Relaxed structures: P63/mmc C(0001) on P63/m Si3N4(0001)

9 cells of C(0001) on 1 of Si3N4(0001), with [1-210] along [11-20]; the film is strained by +3.1% and +3.1% in the plane and +0.4% along its normal. The learned potential PET-MAD placed the film on the substrate, for up to three pairs of terminations. DFT then relaxed up to 6 Å on each side of the interface, with the rest of the substrate held and the rest of the film rigid, and the same atoms of each slab alone.

The interface (C72N52Si39), relaxed in r2SCAN+rVV10:
163
Lattice="7.5971 0 0 -3.7985 6.5793 0 0 0 44.8" pbc="T T F"
N -0.004 4.39 6.65
N 5.223 0.261 6.843
N 1.411 1.934 6.849
N 4.756 4.396 6.846
Si 0.042 2.711 7.116
Si -1.481 5.187 7.118
Si 1.431 5.266 7.113
Si 5.189 1.179 8.248
Si 2.226 1.498 8.249
N 3.799 2.194 8.306
N -1.04 2.274 8.346
Si 3.978 3.906 8.25
N 2.345 4.546 8.347
N -1.315 6.343 8.348
N 5.251 0.237 9.768
N 1.377 1.915 9.769
Si -0.185 2.654 9.82
N -0.002 4.386 9.767
N 4.764 4.431 9.77
Si 1.59 5.095 9.822
Si -1.41 5.412 9.822
Si 5.178 1.157 11.232
Si 2.211 1.518 11.231
N -1.023 2.185 11.245
N 3.799 2.193 11.235
Si 4.006 3.905 11.232
N 2.416 4.599 11.245
N -1.394 6.373 11.246
N 5.205 0.201 12.687
N 1.37 1.972 12.687
Si -0.215 2.672 12.687
N 0 4.386 12.687
N 4.821 4.407 12.687
Si 1.592 5.057 12.687
Si -1.377 5.43 12.687
Si 5.176 1.149 14.139
Si 2.206 1.522 14.139
N -1.022 2.172 14.139
N 3.799 2.193 14.139
Si 4.014 3.907 14.139
N 2.428 4.608 14.139
N -1.406 6.378 14.139
N 5.205 0.201 15.59
N 1.37 1.972 15.59
Si -0.215 2.672 15.59
N 0 4.386 15.59
N 4.821 4.407 15.59
Si 1.592 5.057 15.59
Si -1.377 5.43 15.59
Si 5.176 1.149 17.041
Si 2.206 1.522 17.041
N -1.022 2.172 17.041
N 3.799 2.193 17.041
Si 4.014 3.907 17.041
N 2.428 4.608 17.041
N -1.406 6.378 17.041
N 5.205 0.201 18.493
N 1.37 1.972 18.493
Si -0.215 2.672 18.493
N 0 4.386 18.493
N 4.821 4.407 18.493
Si 1.592 5.057 18.493
Si -1.377 5.43 18.493
N -1.02 2.183 19.941
N 3.799 2.193 19.947
N 2.419 4.607 19.942
N -1.4 6.372 19.941
Si 5.179 1.155 19.955
Si 2.208 1.518 19.956
Si 4.008 3.908 19.955
N 5.241 0.236 21.419
N 1.379 1.922 21.419
Si -0.185 2.658 21.371
N -0.001 4.388 21.414
N 4.771 4.425 21.419
Si 1.589 5.093 21.372
Si -1.407 5.412 21.372
N -1.029 2.256 22.846
N 2.361 4.564 22.847
N -1.335 6.346 22.846
Si 5.191 1.177 22.939
Si 2.218 1.499 22.94
N 3.797 2.196 22.899
Si 3.984 3.912 22.94
Si 0.024 2.706 24.1
Si -1.471 5.211 24.1
Si 1.445 5.252 24.101
N 5.22 0.255 24.346
N 1.405 1.935 24.347
N 4.767 4.4 24.347
N -0.001 4.389 24.522
C 1.302 0.749 27.517
C 3.832 0.751 27.516
C 6.365 0.751 27.518
C 0.034 1.479 27.517
C 2.567 1.48 27.517
C 5.1 1.481 27.517
C 0.035 2.942 27.516
C 2.569 2.943 27.516
C 5.1 2.941 27.519
C -1.232 3.672 27.519
C 1.304 3.674 27.518
C 3.833 3.674 27.517
C -1.232 5.136 27.515
C 1.301 5.137 27.515
C 3.832 5.135 27.518
C -2.499 5.868 27.517
C 0.033 5.869 27.516
C 2.568 5.867 27.518
C 0.052 0.071 30.916
C 2.584 0.071 30.917
C 5.116 0.072 30.917
C 0.051 1.534 30.916
C 2.584 1.534 30.917
C 5.116 1.534 30.916
C -1.214 2.265 30.916
C 1.318 2.264 30.916
C 3.85 2.265 30.917
C -1.214 3.727 30.916
C 1.318 3.726 30.916
C 3.85 3.727 30.916
C -2.481 4.458 30.916
C 0.052 4.458 30.916
C 2.584 4.458 30.916
C -2.481 5.92 30.916
C 0.052 5.92 30.916
C 2.584 5.92 30.917
C 1.359 0.779 34.289
C 3.892 0.779 34.289
C 6.424 0.779 34.289
C 0.093 1.51 34.289
C 2.625 1.51 34.289
C 5.158 1.51 34.289
C 0.093 2.972 34.289
C 2.626 2.972 34.289
C 5.158 2.972 34.289
C -1.173 3.703 34.289
C 1.359 3.703 34.289
C 3.891 3.703 34.289
C -1.173 5.165 34.289
C 1.359 5.165 34.289
C 3.892 5.165 34.289
C -2.44 5.896 34.289
C 0.093 5.896 34.289
C 2.625 5.896 34.289
C 0.086 0.032 37.87
C 2.618 0.032 37.87
C 5.151 0.032 37.87
C 0.086 1.494 37.87
C 2.618 1.494 37.87
C 5.151 1.494 37.87
C -1.18 2.225 37.87
C 1.352 2.225 37.87
C 3.884 2.225 37.87
C -1.18 3.687 37.87
C 1.352 3.687 37.87
C 3.884 3.687 37.87
C -2.446 4.418 37.87
C 0.086 4.418 37.87
C 2.618 4.418 37.87
C -2.446 5.88 37.87
C 0.086 5.88 37.87
C 2.618 5.88 37.87

The strained slab of P63/mmc C(0001) alone (C72), relaxed in r2SCAN+rVV10:
72
Lattice="7.5971 0 0 -3.7985 6.5793 0 0 0 24" pbc="T T F"
C 1.315 0.84 6.803
C 3.848 0.844 6.803
C 6.38 0.842 6.805
C 0.049 1.572 6.804
C 2.581 1.573 6.806
C 5.115 1.574 6.802
C 0.05 3.034 6.804
C 2.581 3.035 6.803
C 5.114 3.036 6.802
C -1.216 3.765 6.803
C 1.315 3.767 6.805
C 3.847 3.766 6.805
C -1.217 5.228 6.803
C 1.315 5.229 6.804
C 3.845 5.228 6.804
C -2.485 5.957 6.803
C 0.048 5.96 6.803
C 2.581 5.96 6.806
C 0.07 0.131 10.275
C 2.602 0.131 10.275
C 5.135 0.132 10.276
C 0.069 1.593 10.274
C 2.602 1.594 10.276
C 5.135 1.595 10.276
C -1.196 2.325 10.275
C 1.335 2.324 10.276
C 3.868 2.324 10.275
C -1.196 3.786 10.276
C 1.337 3.785 10.276
C 3.868 3.786 10.276
C -2.462 4.516 10.275
C 0.07 4.517 10.275
C 2.603 4.517 10.276
C -2.463 5.978 10.276
C 0.071 5.979 10.276
C 2.603 5.979 10.276
C 1.377 0.866 13.769
C 3.909 0.866 13.769
C 6.441 0.866 13.769
C 0.11 1.597 13.769
C 2.643 1.597 13.769
C 5.175 1.597 13.769
C 0.111 3.059 13.769
C 2.643 3.059 13.769
C 5.175 3.059 13.769
C -1.156 3.79 13.769
C 1.376 3.79 13.769
C 3.909 3.79 13.769
C -1.156 5.253 13.769
C 1.377 5.253 13.769
C 3.909 5.253 13.769
C -2.422 5.983 13.769
C 0.11 5.983 13.769
C 2.643 5.983 13.769
C 0.103 0.119 17.351
C 2.636 0.119 17.351
C 5.168 0.119 17.351
C 0.103 1.581 17.351
C 2.636 1.581 17.351
C 5.168 1.581 17.351
C -1.163 2.312 17.351
C 1.369 2.312 17.351
C 3.902 2.312 17.351
C -1.163 3.774 17.351
C 1.369 3.774 17.351
C 3.902 3.774 17.351
C -2.429 4.505 17.351
C 0.103 4.505 17.351
C 2.636 4.505 17.351
C -2.429 5.967 17.351
C 0.103 5.967 17.351
C 2.636 5.967 17.351
